Relaxed structures: amorphous In51Si27Ge22 oxide

A learned potential made each cell by melting and quenching, and DFT then relaxed it at 0 K.

A cell of the glass, with its volume free (Ge8In18O63Si10), relaxed in r2SCAN+rVV10:
99
Lattice="10.8068 0 0 0 10.8068 0 0 0 10.8068" pbc="T T T"
In 9.213 8.722 0.056
Si 5.537 2.443 0.267
O 1.643 10.694 0.262
O 7.325 4.84 0.436
In 0.439 6.167 0.446
In 6.576 10.544 0.396
O 3.274 4.948 0.611
Si 0.402 0.892 0.663
Ge 6.851 6.721 0.728
O 4.715 1.162 1.042
O 9.814 0.077 1.079
O 7.238 8.512 1.136
In 3.388 10.275 1.334
O 5.452 3.511 1.495
O 9.867 7.317 1.723
O 2.435 8.392 1.677
O 0.831 1.714 2.019
O 1.159 5.035 2.039
O 8.921 2.59 2.19
Si 2.816 4.917 2.172
O 7.322 10.768 2.345
Ge 8.803 0.857 2.431
In 7.267 4.165 2.511
O 6.786 6.344 2.452
O 3.511 6.236 2.838
O 4.612 8.924 2.834
In 10.656 3.599 2.893
Si 3.303 7.838 2.919
In 4.519 2.274 2.981
O 3.014 3.621 3.077
O 3.199 0.485 3.234
O 9.129 5.04 3.246
Ge 9.605 6.738 3.337
In 6.745 8.399 3.298
O 6.613 2.404 3.576
O 9.769 0.325 3.83
In 1.151 0.952 4.002
O 0.324 6.599 4.223
O 8.607 7.917 4.197
O 2.6 8.128 4.389
In 4.643 10.362 4.512
O 6.206 4.59 4.611
O 0.242 2.692 4.695
O 5.459 7.531 4.781
O 6.72 9.936 4.912
Si 1.142 7.707 5.071
O 4.843 1.752 5.2
O 0.338 9.089 5.179
In 9.155 9.727 5.237
Ge 6.332 2.86 5.299
Ge 5.873 6.062 5.517
O 2.181 0.653 5.796
O 7.723 2.344 6.188
O 9.642 4.652 6.277
In 9.809 2.539 6.438
O 1.655 6.907 6.444
O 4.218 9.791 6.412
O 4.353 5.831 6.456
O 7.22 6.42 6.59
O 10.492 0.475 6.679
Si 1.23 0.099 6.999
O 3.131 3.404 7.021
O 5.719 3.683 7.028
In 3.452 7.94 7.026
In 3.85 1.439 7.096
In 6.274 9.742 7.068
O 8.361 9.746 7.137
Ge 8.564 5.597 7.288
Si 4.294 4.441 7.377
O 1.698 9.452 7.494
In 0.597 5.428 7.614
O 5.667 0.778 7.881
O 0.406 3.31 7.955
O 9.754 6.617 8.032
O 5.468 8.11 8.133
O 1.82 1.084 8.264
O 8.79 1.64 8.384
In 6.865 2.444 8.498
Ge 8.988 10.722 8.509
O 7.981 4.546 8.681
O 4.053 5.126 8.829
Si 1.169 2.408 9.058
O 3.083 7.925 9.186
O 10.395 10.181 9.326
O 1.596 5.546 9.484
In 1.444 9.205 9.531
O 5.087 2.909 9.616
Ge 4.744 8.099 9.736
O 7.838 9.921 9.67
O 2.429 3.107 9.775
Si 2.91 4.656 9.883
Si 8.484 5.174 10.141
O 0.186 1.92 10.247
O 8.154 6.827 10.209
O 0.175 7.876 10.283
O 9.927 4.73 10.605
O 4.756 9.648 10.592
O 7.004 1.758 10.758
O 5.262 6.83 10.793

A cell of the glass, with its volume free (Ge8In18O61Si9), relaxed in r2SCAN+rVV10:
96
Lattice="10.7729 0 0 0 10.7729 0 0 0 10.7729" pbc="T T T"
O 5.15 1.196 0.128
O 6.703 3.616 0.115
O 7.302 7.15 0.095
In 5.277 7.722 0.129
Ge 10.296 8.528 0.329
O 3.195 7.854 0.509
In 7.133 10.206 0.648
In 8.306 2.379 0.655
Ge 1.156 2.265 0.892
O 10.246 6.864 0.997
O 3.988 3.589 1.14
O 9.008 4.365 1.247
Si 3.752 5.209 1.171
O 10.227 1.696 1.269
O 8.845 9.191 1.334
O 0.816 3.953 1.388
In 7.152 5.447 1.353
O 5.136 5.991 1.406
O 0.486 9.517 1.5
In 2.521 9.854 1.523
O 2.154 1.19 1.721
O 5.784 9.025 1.848
O 7.75 0.876 2.218
O 2.663 5.701 2.232
In 9.788 0.013 2.495
O 6.913 3.993 2.869
In 9.375 7.402 2.861
In 10.173 3.962 3.028
O 7.3 7.093 2.981
Si 6.216 8.3 3.25
O 4.747 0.538 3.44
O 0.762 7.416 3.513
Ge 1.804 6.052 3.689
O 2.541 9.993 3.672
O 4.888 7.643 3.92
O 9.577 9.134 3.949
In 6.632 0.853 4.09
O 9.377 5.685 4.138
Si 3.381 0.559 4.263
O 2.582 1.944 4.281
Si 6.257 4.161 4.297
O 1.101 4.537 4.257
O 4.845 5.007 4.293
O 6.822 9.394 4.292
O 0.079 0.591 4.353
O 9.217 2.782 4.36
In 0.841 9.273 4.614
Si 4.447 6.452 4.908
O 5.942 2.72 5.005
O 2.826 6.501 5.03
Ge 9.695 1.457 5.356
O 7.142 4.954 5.422
O 8.202 0.515 5.501
In 2.282 3.406 5.562
Si 8.62 5.607 5.593
In 8.425 9.049 5.72
O 3.559 0.191 5.875
O 4.971 6.662 6.409
O 8.418 7.027 6.36
O 10.692 9.078 6.405
O 9.456 4.593 6.591
O 3.713 4.093 6.838
O 5.945 0.839 6.875
O 9.855 1.553 7.139
In 5.461 2.985 7.105
Si 4.611 10.686 7.06
O 4.849 9.109 7.156
O 1.348 3.002 7.418
Si 4.638 7.593 7.684
O 7.86 9.419 7.661
O 7.415 2.968 7.881
In 7.852 0.711 7.957
Ge 8.742 4.104 8.115
O 3.141 7.43 8.318
In 0.176 9.405 8.335
O 4.049 0.532 8.443
Ge 0.348 2.051 8.529
In 2.667 4.14 8.767
O 5.715 7.161 8.799
In 7.831 7.507 8.797
O 4.578 3.248 9.09
O 8.708 5.537 9.128
O 0.347 0.452 9.174
O 9.849 3.211 9.229
O 1.178 5.709 9.302
O 9.393 8.73 9.581
O 1.511 2.656 9.935
Ge 2.333 7.066 9.886
O 1.02 8.308 9.911
Si 4.427 0.048 9.955
O 7.928 0.841 10.049
O 5.622 9.688 9.987
O 3.368 5.516 10.356
O 3.028 10.335 10.449
In 10.422 5.08 10.589
Ge 5.112 2.934 10.723

A cell of the glass, with its volume free (Ge8In18O63Si10), relaxed in r2SCAN+rVV10:
99
Lattice="10.876 0 0 0 10.876 0 0 0 10.876" pbc="T T T"
Si 8.429 1.622 0.123
In 9.952 9.723 0.139
O 1.554 6.366 0.15
O 3.131 0.996 0.263
O 8.79 3.18 0.446
Si 0.212 5.535 0.388
O 4.595 6.285 0.524
O 5.326 2.318 0.881
In 2.141 10.275 0.879
Si 4.709 7.859 0.967
O 8.262 8.601 0.957
O 3.263 8.543 1.139
O 0.523 4.177 1.21
O 7.597 5.629 1.2
O 9.998 6.459 1.189
O 7.676 0.965 1.41
In 5.826 4.571 1.403
O 0.46 9.306 1.626
In 2.541 4.141 1.901
Ge 6.157 1.473 2.241
Si 8.752 6.06 2.275
In 10.179 3.108 2.541
O 5.387 7.909 2.454
O 5.818 10.624 2.476
O 10.026 1.129 2.714
O 1.997 2.357 2.669
In 1.164 7.79 2.763
In 7.254 9.056 2.783
O 6.694 3.089 2.911
O 4.406 4.723 2.935
O 2.756 10.723 2.916
O 1.921 5.819 3.065
O 9.322 4.869 3.187
O 8.08 7.151 3.276
Si 2.885 1.355 3.535
O 4.498 1.76 3.499
In 4.369 9.568 3.549
O 8.957 9.733 3.721
Si 9.299 0.41 3.937
O 10.654 7.23 4.153
O 2.861 8.148 4.174
In 3.667 6.222 4.314
O 0.276 3.382 4.446
O 7.939 1.172 4.474
In 5.363 3.455 4.471
In 0.37 5.369 4.763
O 6.133 9.115 4.755
O 2.511 1.321 5.132
O 10.389 0.471 5.221
In 8.863 7.515 5.213
O 0.991 9.181 5.52
O 8.192 3.453 5.673
O 4.635 4.929 5.71
O 3.832 10.121 5.701
Si 7.597 1.943 5.893
O 2.193 5.784 5.854
O 7.329 6.006 5.877
O 5.951 2.142 6.002
In 0.88 2.229 6.008
Ge 2.65 8.757 6.031
Si 10.674 10.039 6.182
O 9.765 5.714 6.256
O 4.17 7.733 6.368
Ge 5.395 9.116 6.366
Si 8.397 4.856 6.464
O 9.323 9.174 6.482
In 4.132 1.206 6.892
O 2.896 3.078 6.929
Ge 3.215 4.822 6.972
O 8.277 1.163 7.099
O 10.624 3.327 7.346
O 6.677 8.296 7.342
O 5.638 10.595 7.391
O 0.342 10.796 7.518
In 6.257 6.274 7.711
In 7.736 10.214 7.734
O 2.295 8.988 7.792
O 7.834 4.661 7.987
O 4.362 5.559 8.209
O 2.648 0.675 8.431
O 1.888 5.095 8.376
Si 1.595 10.295 8.474
Ge 0.577 3.951 8.708
O 4.502 2.227 8.96
O 7.378 6.722 9.547
O 8.388 9.363 9.456
O 1.188 2.587 9.609
O 7.284 1.581 9.757
O 10.408 5.028 9.797
Ge 2.872 2.118 9.876
O 1.021 9.91 9.93
In 3.213 5.681 9.956
Ge 5.828 2.493 10.064
In 8.214 4.815 10.069
O 6.177 4.209 10.187
Ge 7.339 8.259 10.363
O 9.711 0.787 10.58
O 5.651 8.639 10.727
O 3.269 3.759 10.815

A cell of the glass, with its volume free (Ge8In20O66Si10), relaxed in r2SCAN+rVV10:
104
Lattice="11.088 0 0 0 11.088 0 0 0 11.088" pbc="T T T"
O 3.745 2.627 0.218
O 5.324 4.791 0.155
O 1.684 7.209 0.218
O 10.826 5.57 0.476
O 0.591 10.871 0.528
In 8.695 2.755 0.641
O 6.492 2.378 0.705
O 11.071 2.906 0.656
Si 5.15 3.296 0.791
O 4.276 7.482 0.833
O 8.257 6.804 0.939
In 6.431 7.758 0.916
In 1.642 1.722 0.969
O 4.428 10.765 0.983
O 10.262 8.427 1.215
In 6.573 0.279 1.305
O 8.672 0.735 1.487
Ge 1.104 6.114 1.503
O 2.305 4.896 1.617
Ge 0.369 9.581 1.688
In 4.168 5.669 2.017
O 8.876 4.171 2.226
O 6.677 9.372 2.234
O 1.863 8.982 2.276
O 4.856 3.703 2.352
Si 3.956 0.119 2.477
O 6.125 6.313 2.55
O 2.577 0.931 2.564
In 9.326 6.597 2.705
Si 9.36 0.444 2.921
O 5.277 0.991 2.967
O 0.306 6.598 2.985
O 10.592 10.458 3.036
O 9.964 1.812 3.499
O 4.008 9.921 3.553
Ge 9.069 3.344 3.749
O 8.099 10.951 3.813
O 3.381 6.396 3.915
O 8.857 8.437 3.895
Ge 7.238 9.239 3.906
In 5.232 2.817 4.149
Si 6.568 6.3 4.105
In 2.404 8.224 4.084
O 7.567 2.751 4.413
O 8.13 5.866 4.405
O 6.421 7.813 4.649
O 10.296 4.11 4.725
O 5.676 5.257 4.975
In 10.389 9.301 5.001
O 3.555 3.696 5.096
Si 4.546 9.987 5.117
O 6.18 10.206 5.143
Ge 3.888 5.363 5.291
O 1.185 8.931 5.495
In 7.517 0.919 5.593
O 3.963 8.588 5.68
O 3.714 0.086 5.806
O 5.63 1.769 5.812
O 9.538 11.018 5.932
O 1.153 0.741 6.189
Si 10.494 4.002 6.33
O 9.914 7.831 6.498
In 8.346 6.445 6.621
O 0.781 4.631 6.737
Si 2.591 0.453 6.898
Ge 10.68 0.795 6.944
O 3.603 6.051 6.871
O 10.187 2.484 6.974
O 9.094 4.585 6.985
O 6.563 6.899 7.501
O 7.528 1.296 7.638
In 3.257 8.196 7.6
O 3.075 1.798 7.657
In 5.456 2.407 7.675
O 1.417 7.191 7.93
O 2.436 10.261 7.923
Ge 10.826 7.656 8.015
In 2.144 5.135 8.178
O 5.146 9.04 8.341
O 6.585 3.991 8.406
O 7.88 9.084 8.354
In 8.502 3.125 8.488
Si 6.554 8.185 8.529
O 10.493 0.177 8.55
O 3.836 3.86 8.803
O 9.694 6.516 8.75
In 8.221 10.962 9.136
In 5.399 5.462 9.261
O 4.882 1.25 9.356
O 3.591 6.703 9.438
O 10.825 8.781 9.395
Ge 3.354 2.243 9.494
In 1.085 10.406 9.616
O 1.13 4.185 9.693
O 6.417 7.325 9.944
O 2.007 1.251 10.037
O 8.593 1.668 9.995
In 4.698 10.371 9.992
O 9.434 4.106 10.135
O 2.966 9.153 10.182
O 6.73 10.27 10.599
Si 10.974 4.156 10.676
In 9.703 7.306 10.652
Si 3.14 7.629 10.748

A cell of the glass, with its volume free (Ge8In18O63Si10), relaxed in r2SCAN+rVV10:
99
Lattice="11.0625 0 0 0 11.0625 0 0 0 11.0625" pbc="T T T"
O 8.234 5.561 0.252
O 7.759 10.535 0.487
O 4.529 8.099 0.591
O 3.378 0.709 0.963
O 9.268 8.01 1.135
Ge 10.342 1.094 1.222
O 1.746 9.443 1.263
O 6.289 1.307 1.498
Ge 0.769 3.661 1.478
Ge 8.185 6.725 1.549
O 10.176 10.472 1.461
In 4.52 2.382 1.657
O 10.376 4.512 1.946
Ge 6.804 10.752 1.924
O 0.621 1.953 2.04
O 6.567 7.094 1.961
Si 5.226 7.987 2.043
O 8.954 1.769 2.18
In 11.053 8.787 2.251
O 5.607 9.572 2.368
O 5.066 4.075 2.619
O 1.957 4.316 2.641
O 0.563 6.776 2.589
In 2.78 10.902 2.745
Si 10.48 5.681 3.059
O 8.954 6.285 3.126
O 4.196 7.391 3.097
O 3.442 1.722 3.384
In 2.509 6.314 3.396
O 7.474 10.937 3.605
Ge 8.681 1.227 3.796
O 1.175 10.103 3.943
O 10.012 8.838 4.03
Si 5.063 4.357 4.171
In 2.312 3.088 4.305
O 10.93 5.156 4.514
O 6.174 5.48 4.469
O 3.973 10.171 4.459
O 10.172 0.78 4.585
O 6.676 8.253 4.621
O 7.923 2.519 4.679
O 3.552 4.838 4.716
Ge 10.646 10.187 5.053
O 5.365 3.084 5.164
O 2.148 7.301 5.164
In 5.905 10.119 5.173
In 8.737 7.879 5.333
Ge 6.012 6.847 5.499
In 2.468 9.3 5.572
Si 6.714 2.455 5.769
O 2.066 2.199 6.058
Si 10.786 5.428 6.145
O 9.073 9.865 6.066
O 6.489 0.886 6.158
O 10.386 6.998 6.394
O 9.564 4.45 6.548
O 7.474 6.67 6.519
O 0.603 9.834 6.502
O 4.712 7.027 6.602
O 1.096 4.971 6.813
In 2.827 6.087 6.762
O 7.196 3.334 7.068
O 6.482 9.594 7.295
O 3.563 9.894 7.366
Ge 2.777 2.712 7.534
In 8.191 11.047 7.521
O 9.399 2.023 7.646
Si 8.764 3.526 7.577
O 3.494 4.338 7.859
O 1.989 7.795 7.953
In 10.856 8.512 8.02
O 4.303 1.946 8.122
In 5.202 0.046 8.278
In 6.956 7.558 8.32
Si 3.097 8.837 8.529
O 1.622 2.007 8.676
O 8.995 7.947 8.764
O 9.742 10.533 8.847
O 6.994 0.969 8.897
O 8.787 4.273 9.026
In 10.758 1.284 9.055
O 4.42 8.062 9.102
In 5.099 3.771 9.165
O 6.444 5.545 9.191
O 2.483 9.752 9.71
Si 7.622 4.774 10.053
O 6.777 8.309 10.24
O 0.147 8.824 10.242
O 5.08 10.373 10.203
Si 5.222 8.793 10.364
O 6.802 3.433 10.506
In 9.013 9.182 10.477
In 2.435 1.86 10.608
O 0.823 0.373 10.719
In 7.526 1.499 10.793
O 9.639 1.789 10.79
O 4.057 3.14 10.808
Si 1.292 9.838 10.799
O 1.151 3.527 10.898

A cell of the glass, with its volume free (Ge8In18O63Si10), relaxed in r2SCAN+rVV10:
99
Lattice="10.854 0 0 0 10.854 0 0 0 10.854" pbc="T T T"
Si 2.085 8.886 0.096
Si 9.121 7.759 0.218
O 7.934 0.61 0.272
O 1.533 2.575 0.253
Ge 4.793 0.797 0.41
In 7.356 2.697 0.401
O 5.257 2.489 0.527
O 6.905 4.845 0.507
O 9.477 6.218 0.622
O 7.529 7.926 0.576
O 3.108 0.65 0.777
Ge 10.749 2.85 0.773
O 9.998 8.945 0.798
O 3.506 4.945 1.339
O 5.438 10.326 1.439
O 10.367 1.348 1.617
O 2.165 8.921 1.744
Ge 8.785 0.63 1.8
O 0.074 4.114 1.993
In 6.875 6.301 2.029
Ge 10.071 5.612 2.132
O 7.742 1.934 2.53
O 0.355 6.939 2.542
In 10.712 9.076 2.661
In 3.846 9.725 2.722
O 8.731 10.098 2.753
Si 3.623 5.166 2.903
O 8.623 5.542 3.117
O 5.124 5.803 3.244
O 5.196 2.14 3.26
O 2.667 6.366 3.467
O 6.712 7.762 3.497
Si 6.649 1.749 3.799
O 3.028 3.944 3.826
Si 1.194 6.694 3.943
O 0.308 10.588 3.872
O 2.982 0.308 3.974
O 9.581 8.153 4.323
O 6.557 0.222 4.388
O 0.23 5.477 4.53
O 4.418 8.73 4.507
In 7.821 9.348 4.459
Si 1.506 0.336 4.707
In 3.837 2.236 4.746
O 7.12 2.895 4.849
Ge 5.563 7.13 4.785
O 1.34 7.961 4.933
O 1.392 1.925 5.111
In 9.016 6.151 5.203
In 1.415 3.999 5.348
O 6.85 5.665 5.307
Si 7.016 4.12 5.92
O 4.311 6.467 5.876
O 6.519 8.35 6.023
In 10.597 9.026 6.099
In 5.19 10.124 6.058
O 8.862 10.226 6.172
O 1.477 10.471 6.181
O 4.155 1.043 6.508
O 3.08 3.346 6.491
O 8.544 4.261 6.501
In 2.717 7.772 6.567
O 1.813 5.694 6.785
O 9.351 7.355 6.819
O 5.765 3.736 6.897
O 6.646 0.515 7.107
In 2.161 1.509 7.303
O 0.33 3.642 7.318
Si 8.187 0.101 7.494
In 4.015 5.027 7.456
O 3.953 9.254 7.583
O 0.935 8.33 7.733
In 7.621 7.807 7.877
O 9.038 1.339 7.951
Si 1.149 4.862 8.054
In 5.432 1.879 8.155
In 9.283 3.286 8.261
O 3.594 6.922 8.428
O 7.468 5.868 8.555
O 8.018 9.775 8.622
O 0.892 1.33 8.83
O 0.005 5.691 8.836
Si 4.286 8.299 8.908
O 2.356 4.438 8.991
Ge 0.219 7.425 9.03
O 7.143 3.169 9.177
O 5.881 8.229 9.186
O 3.454 1.88 9.261
O 4.88 4.645 9.364
O 9.4 7.811 9.464
Ge 6.58 4.869 9.582
O 5.53 0.334 9.716
Ge 1.971 0.998 10.189
O 3.603 8.815 10.31
O 1.256 7.57 10.443
In 6.844 9.714 10.434
O 1.337 10.193 10.36
O 9.44 3.222 10.52
In 3.441 3.696 10.622
